Relaxed structures from a DFT study of Ti(N(CH3)2)Cp(NH) adsorbed on N/Ti-terminated TiN(100)

They can include metastable forms and reference structures, such as a clean host or a free molecule. Learned potentials proposed many of the starting structures, and made any amorphous part.

A slab (C7H12N62Ti61), relaxed in rev-vdW-DF2 with the first 60 atoms held:
142
Lattice="12.3329 0 0 -5.8037 10.882 0 0 0 25" pbc="T T F"
N 0.01 0 6
Ti 7.627 0.363 6
N 2.912 0.726 6
Ti 10.529 1.088 6
N 5.814 1.451 6
Ti 1.098 1.814 6
N 8.716 2.176 6
Ti 4 2.539 6
N -0.715 2.902 6
Ti 6.902 3.265 6
N 2.186 3.627 6
Ti 9.804 3.99 6
N 5.088 4.353 6
Ti 0.373 4.715 6
N 7.99 5.078 6
Ti 3.275 5.441 6
N -1.441 5.804 6
Ti 6.177 6.167 6
N 1.461 6.529 6
Ti -3.255 6.892 6
N 4.363 7.255 6
Ti -0.353 7.617 6
N 7.265 7.98 6
Ti 2.549 8.343 6
N -2.166 8.706 6
Ti 5.451 9.068 6
N 0.736 9.431 6
Ti -3.98 9.794 6
N 3.637 10.156 6
Ti -1.078 10.519 6
Ti 0.01 0 8.115
N 7.627 0.363 8.115
Ti 2.912 0.726 8.115
N 10.529 1.088 8.115
Ti 5.814 1.451 8.115
N 1.098 1.814 8.115
Ti 8.716 2.176 8.115
N 4 2.539 8.115
Ti -0.715 2.902 8.115
N 6.902 3.265 8.115
Ti 2.186 3.627 8.115
N 9.804 3.99 8.115
Ti 5.088 4.353 8.115
N 0.373 4.715 8.115
Ti 7.99 5.078 8.115
N 3.275 5.441 8.115
Ti -1.441 5.804 8.115
N 6.177 6.167 8.115
Ti 1.461 6.529 8.115
N -3.255 6.892 8.115
Ti 4.363 7.255 8.115
N -0.353 7.617 8.115
Ti 7.265 7.98 8.115
N 2.549 8.343 8.115
Ti -2.166 8.706 8.115
N 5.451 9.068 8.115
Ti 0.736 9.431 8.115
N -3.98 9.794 8.115
Ti 3.637 10.156 8.115
N -1.078 10.519 8.115
Ti 7.636 0.365 10.224
N 2.908 0.727 10.243
N 5.812 1.45 10.24
Ti 1.063 1.802 10.222
Ti 3.998 2.541 10.22
Ti 6.902 3.264 10.225
N 2.183 3.623 10.246
Ti 9.817 3.971 10.22
N 5.085 4.354 10.243
Ti 0.351 4.681 10.238
N 7.992 5.077 10.246
Ti 3.274 5.445 10.215
N -1.442 5.801 10.246
Ti 6.17 6.167 10.218
N 1.456 6.518 10.248
Ti -3.254 6.892 10.219
N 4.362 7.261 10.242
Ti -0.346 7.615 10.213
N 7.263 7.981 10.241
Ti 2.551 8.348 10.22
N -2.171 8.707 10.244
Ti 5.456 9.091 10.229
N 0.737 9.43 10.239
Ti -4.002 9.806 10.232
Ti -1.076 10.514 10.215
N 8.723 2.174 10.263
N -0.717 2.902 10.259
N 3.645 10.167 10.264
N -5.794 10.88 10.25
Ti 10.561 1.105 10.384
Ti 2.931 0.725 12.23
Ti 5.798 1.443 12.229
Ti 2.197 3.631 12.234
Ti 5.085 4.35 12.237
Ti 7.982 5.096 12.232
Ti -1.447 5.811 12.236
Ti 1.458 6.53 12.235
Ti 4.366 7.237 12.231
Ti 7.266 7.968 12.234
Ti -2.169 8.702 12.233
Ti 0.717 9.429 12.229
N 1.132 1.814 12.322
Ti 8.662 2.209 12.279
N 9.779 4.016 12.341
Ti 3.604 10.107 12.271
N 7.604 0.356 12.363
N 3.998 2.538 12.392
N 6.894 3.265 12.402
N 0.388 4.746 12.378
N 3.275 5.439 12.386
N 6.17 6.165 12.394
N -3.257 6.89 12.393
N -0.356 7.616 12.386
N 2.543 8.339 12.405
N 5.446 9.048 12.357
N -3.956 9.776 12.363
N -1.08 10.514 12.392
Ti -5.754 10.857 12.39
N 10.52 1.08 12.509
Ti -0.689 2.928 12.47
Ti 10.755 1.187 14.522
N -0.736 2.837 14.481
N -5.677 10.823 14.618
H 7.738 1.959 14.664
H 1.433 1.596 14.819
H 5.68 8.947 14.839
H 7.473 8.869 14.818
H 2.465 10.181 14.852
H -3.572 10.859 14.94
H -0.627 3.629 15.119
C 1.325 0.573 15.192
C 6.593 9.464 15.159
C 8.53 1.499 15.259
C 8.793 0.096 15.378
C 9.362 2.177 16.19
H 1.266 0.608 16.298
H 9.402 3.253 16.334
H 6.637 9.469 16.266
C 3.985 10.813 16.368
H 4.407 9.865 16.688
C 10.145 1.211 16.868
H 10.907 1.416 17.617

A slab (C7H12N62Ti61), relaxed in rev-vdW-DF2 with the first 60 atoms held:
142
Lattice="12.3329 0 0 -5.8037 10.882 0 0 0 25" pbc="T T F"
N 0.01 0 6
Ti 7.627 0.363 6
N 2.912 0.726 6
Ti 10.529 1.088 6
N 5.814 1.451 6
Ti 1.098 1.814 6
N 8.716 2.176 6
Ti 4 2.539 6
N -0.715 2.902 6
Ti 6.902 3.265 6
N 2.186 3.627 6
Ti 9.804 3.99 6
N 5.088 4.353 6
Ti 0.373 4.715 6
N 7.99 5.078 6
Ti 3.275 5.441 6
N -1.441 5.804 6
Ti 6.177 6.167 6
N 1.461 6.529 6
Ti -3.255 6.892 6
N 4.363 7.255 6
Ti -0.353 7.617 6
N 7.265 7.98 6
Ti 2.549 8.343 6
N -2.166 8.706 6
Ti 5.451 9.068 6
N 0.736 9.431 6
Ti -3.98 9.794 6
N 3.637 10.156 6
Ti -1.078 10.519 6
Ti 0.01 0 8.115
N 7.627 0.363 8.115
Ti 2.912 0.726 8.115
N 10.529 1.088 8.115
Ti 5.814 1.451 8.115
N 1.098 1.814 8.115
Ti 8.716 2.176 8.115
N 4 2.539 8.115
Ti -0.715 2.902 8.115
N 6.902 3.265 8.115
Ti 2.186 3.627 8.115
N 9.804 3.99 8.115
Ti 5.088 4.353 8.115
N 0.373 4.715 8.115
Ti 7.99 5.078 8.115
N 3.275 5.441 8.115
Ti -1.441 5.804 8.115
N 6.177 6.167 8.115
Ti 1.461 6.529 8.115
N -3.255 6.892 8.115
Ti 4.363 7.255 8.115
N -0.353 7.617 8.115
Ti 7.265 7.98 8.115
N 2.549 8.343 8.115
Ti -2.166 8.706 8.115
N 5.451 9.068 8.115
Ti 0.736 9.431 8.115
N -3.98 9.794 8.115
Ti 3.637 10.156 8.115
N -1.078 10.519 8.115
N 0.008 -0.001 10.24
Ti 7.593 0.351 10.222
Ti 10.527 1.09 10.22
Ti 1.098 1.813 10.225
N 8.712 2.172 10.246
Ti 4.013 2.52 10.22
N -0.719 2.903 10.243
Ti 6.88 3.23 10.238
N 2.188 3.627 10.246
Ti 9.803 3.994 10.215
N 5.087 4.351 10.246
Ti 0.366 4.717 10.218
N 7.986 5.067 10.248
Ti 3.275 5.441 10.219
N -1.441 5.81 10.242
Ti 6.183 6.165 10.213
N 1.459 6.53 10.241
Ti -3.253 6.897 10.22
N 4.358 7.256 10.244
Ti -0.348 7.64 10.229
N 7.267 7.979 10.24
Ti 2.527 8.355 10.232
Ti 5.453 9.062 10.216
Ti -3.972 9.796 10.224
N 3.633 10.158 10.243
N 2.92 0.723 10.263
N 5.813 1.452 10.258
N -2.159 8.717 10.265
N 0.735 9.43 10.251
Ti -1.047 10.536 10.385
Ti 8.727 2.18 12.234
Ti -0.718 2.899 12.237
Ti 2.178 3.645 12.232
Ti 5.081 4.36 12.236
Ti 7.987 5.079 12.235
Ti -1.438 5.786 12.231
Ti 1.461 6.517 12.235
Ti 4.36 7.252 12.233
Ti 7.247 7.978 12.23
Ti 3.655 10.156 12.23
Ti 6.522 10.874 12.228
N 7.661 0.363 12.322
Ti 2.858 0.758 12.28
N 3.975 2.566 12.341
Ti -2.199 8.656 12.271
N 10.527 1.087 12.392
N 1.09 1.814 12.401
N 6.918 3.296 12.377
N 9.804 3.989 12.386
N 0.366 4.715 12.394
N 3.272 5.439 12.393
N 6.173 6.165 12.386
N -3.261 6.888 12.405
N -0.358 7.598 12.356
N 2.572 8.325 12.365
N 5.449 9.064 12.392
Ti 0.772 9.407 12.392
N -4.003 9.785 12.364
Ti 5.843 1.479 12.466
N -1.087 10.513 12.51
N 5.803 1.394 14.478
Ti -0.855 10.634 14.523
H 1.9 0.424 14.621
N 0.837 9.372 14.621
H 7.968 0.127 14.822
H 1.614 7.398 14.809
H -0.176 7.516 14.853
H -3.264 8.684 14.944
H 2.94 9.38 14.95
H 5.908 2.191 15.112
C 2.709 0.03 15.237
C 0.752 8.013 15.161
C 2.042 9.988 15.198
C -2.776 9.528 15.43
C 3.51 0.789 16.132
H 3.509 1.873 16.214
H 0.811 8.016 16.267
H 1.979 10.028 16.303
C -1.779 9.457 16.432
H -1.322 8.547 16.807
C -1.477 10.775 16.863
H 5.077 0.169 17.601
